Relaxed surfaces of CuBe (P213)

Miller indices refer to the conventional cell with roughly a = 4.3 Å. A slab's termination, or an adsorbate's site, needn't be the most stable one. Unless it was free, the lattice is the bulk crystal's, which may come from another functional.

A (100) slab (12 Be and 12 Cu atoms), relaxed in r2SCAN:
24
Lattice="4.2774 0 0 0 4.2774 0 0 0 25.7146" pbc="T T F"
Cu 1.488 3.783 7.227
Be 0.561 1.744 7.39
Cu 2.727 1.546 7.913
Be 3.59 3.656 7.944
Cu 0.612 0.644 9.288
Be 1.544 2.798 9.305
Be 2.777 0.651 10.04
Cu 3.691 2.773 10.084
Be 0.678 1.52 11.431
Cu 1.544 3.664 11.382
Cu 2.798 1.518 12.207
Be 3.662 3.642 12.185
Cu 0.66 0.621 13.508
Be 1.524 2.774 13.53
Be 2.817 0.619 14.284
Cu 3.683 2.752 14.332
Cu 1.552 3.643 15.63
Be 0.638 1.487 15.675
Cu 2.751 1.495 16.426
Be 3.682 3.618 16.41
Cu 0.588 0.592 17.802
Be 1.451 2.76 17.771
Be 2.7 0.395 18.324
Cu 3.626 2.633 18.488

A (210) slab (24 Be and 24 Cu atoms), relaxed in r2SCAN:
48
Lattice="4.2774 0 0 0 9.5645 0 0 0 24.2885" pbc="T T F"
Cu 1.317 3.011 7.161
Cu 0.753 5.447 7.279
Be 0.686 7.628 7.346
Be 1.589 0.773 7.393
Be 3.396 2.166 7.454
Cu 2.857 6.915 7.461
Be 2.933 4.592 7.606
Cu 3.687 9.467 7.679
Be 0.589 3.925 9.014
Cu 1.56 8.735 8.975
Cu 0.538 1.655 9.186
Be 1.531 6.411 9.196
Be 3.664 7.954 9.347
Cu 2.728 3.185 9.409
Be 2.695 0.936 9.603
Cu 3.661 5.652 9.61
Be 0.666 0.091 10.875
Cu 1.534 4.901 10.891
Be 1.437 2.602 11.101
Cu 0.649 7.388 11.076
Be 3.677 4.102 11.273
Cu 2.782 8.9 11.27
Cu 3.613 1.791 11.493
Be 2.789 6.63 11.516
Cu 1.474 1.079 12.795
Be 0.65 5.804 12.773
Cu 0.644 3.534 13.019
Be 1.538 8.332 13.016
Be 3.575 0.267 13.188
Cu 2.788 5.046 13.212
Be 2.804 2.779 13.414
Cu 3.673 7.533 13.398
Be 0.556 1.933 14.686
Cu 1.522 6.782 14.679
Be 1.525 4.48 14.941
Cu 0.589 9.249 14.879
Cu 2.677 1.214 15.103
Be 3.67 6.023 15.092
Cu 3.699 3.699 15.314
Be 2.727 8.509 15.275
Cu 1.548 2.967 16.61
Be 0.794 7.842 16.683
Be 1.257 0.704 16.835
Cu 0.718 5.519 16.827
Be 3.728 2.097 16.896
Be 2.824 4.806 16.943
Cu 2.892 6.986 17.01
Cu 3.455 9.423 17.127

A (110) slab (16 Be and 16 Cu atoms), relaxed in r2SCAN with the first 12 atoms held:
32
Lattice="4.2774 0 0 0 6.0491 0 0 0 25.6494" pbc="T T F"
Cu 3.649 0.889 11.018
Be 0.653 5.126 11.018
Cu 2.767 4.537 11.641
Cu 0.629 3.025 11.907
Cu 1.51 0.623 12.53
Be 2.792 2.436 12.53
Be 3.624 0 13.119
Be 1.486 4.537 13.454
Be 0.653 2.101 14.043
Cu 3.649 3.914 14.043
Cu 2.767 1.512 14.666
Cu 0.629 0 14.932
Be 2.857 5.823 7.424
Be 1.47 4.114 7.476
Cu 3.597 3.857 8.023
Be 0.576 2.042 8.229
Cu 2.719 1.552 8.586
Cu 0.624 5.958 8.623
Cu 1.497 3.604 9.587
Be 2.739 5.486 9.58
Be 3.595 3.02 10.135
Be 1.474 1.427 10.415
Cu 1.527 3.626 15.527
Be 2.783 5.451 15.553
Be 3.641 3.077 16.146
Be 1.395 1.538 16.436
Be 0.55 5.059 16.98
Cu 3.594 0.88 17.089
Cu 2.682 4.615 17.735
Cu 0.563 3.072 17.989
Be 2.661 2.506 18.166
Cu 1.419 0.608 18.399

A (111) slab (20 Be and 20 Cu atoms), relaxed in r2SCAN with the first 13 atoms held:
40
Lattice="6.0491 0 0 3.0246 5.2387 0 0 0 25.7199" pbc="T T F"
Cu 0 0 10.992
Be 6.049 3.492 11.241
Cu 2.402 0.36 12.009
Cu 4.537 1.9 12.009
Cu 2.135 2.979 12.009
Be 6.638 1.406 12.749
Be 3.948 4.026 12.749
Be 7.561 5.046 12.749
Cu 6.049 3.492 13.461
Be 3.025 1.746 13.711
Cu 1.512 0.154 14.479
Cu 5.16 1.233 14.479
Cu 2.402 3.852 14.479
Cu 1.462 0.248 7.155
Cu 5.103 1.142 7.155
Cu 2.509 3.849 7.155
Be 6.89 2.379 7.808
Be 4.664 3.322 7.808
Be 6.593 4.777 7.808
Cu 3.025 1.746 8.341
Be 0 0 8.784
Cu 5.448 2.116 9.56
Cu 7.542 3.66 9.56
Cu 5.158 4.701 9.56
Be 3.924 0.593 10.233
Be 1.576 1.544 10.233
Be 3.573 3.102 10.233
Be 6.957 2.312 15.235
Be 4.573 3.297 15.235
Be 6.617 4.868 15.235
Cu 3.025 1.746 15.947
Be 0 0 16.138
Cu 5.432 2.08 16.991
Cu 7.581 3.664 16.991
Cu 5.135 4.733 16.991
Be 3.945 0.529 17.607
Be 1.51 1.558 17.607
Be 3.618 3.152 17.607
Cu 0 0 18.288
Be 6.049 3.492 18.458

A (211) slab (24 Be and 24 Cu atoms), relaxed in r2SCAN with the first 18 atoms held:
48
Lattice="6.0491 0 0 0 7.4087 0 0 0 23.9177" pbc="T T F"
Be 0.589 2.847 9.863
Cu 5.426 7.046 10.562
Be 3.948 5.316 10.736
Be 3.025 2.847 10.883
Cu 1.512 1.089 11.076
Be 1.512 6.278 11.076
Cu 0 4.576 11.23
Cu 5.16 2.107 11.436
Be 3.613 0.377 11.609
Cu 2.402 4.576 12.309
Be 0.923 2.847 12.482
Be 0 0.377 12.629
Be 4.537 3.808 12.822
Cu 4.537 6.028 12.822
Cu 3.025 2.107 12.976
Cu 2.135 7.046 13.182
Be 0.589 5.316 13.355
Cu 5.426 2.107 14.055
Cu 5.62 4.452 7.238
Be 4.025 2.711 7.403
Be 3.177 0.5 7.533
Be 1.712 3.76 7.619
Cu 0.116 2.061 7.671
Cu 1.541 6.031 7.664
Cu 5.202 6.987 7.878
Be 3.651 5.293 8.062
Cu 2.422 2.089 8.817
Be 0.92 0.385 9.008
Be 4.626 1.323 9.247
Be 0.006 5.364 9.171
Cu 4.526 3.578 9.38
Cu 3.042 7.016 9.508
Cu 2.139 4.563 9.71
Be 3.932 0.394 14.196
Be 2.978 5.354 14.394
Be 1.545 1.35 14.499
Cu 1.413 3.589 14.585
Cu 0 7.036 14.717
Cu 5.137 4.606 14.914
Be 3.59 2.972 15.009
Be 0.916 5.36 15.895
Cu 2.311 7.115 15.881
Be 4.416 6.354 16.032
Be 5.838 2.923 16.184
Cu 4.285 1.211 16.254
Cu 3.003 4.609 16.401
Be 0.372 0.805 16.479
Cu 2.04 2.24 16.556
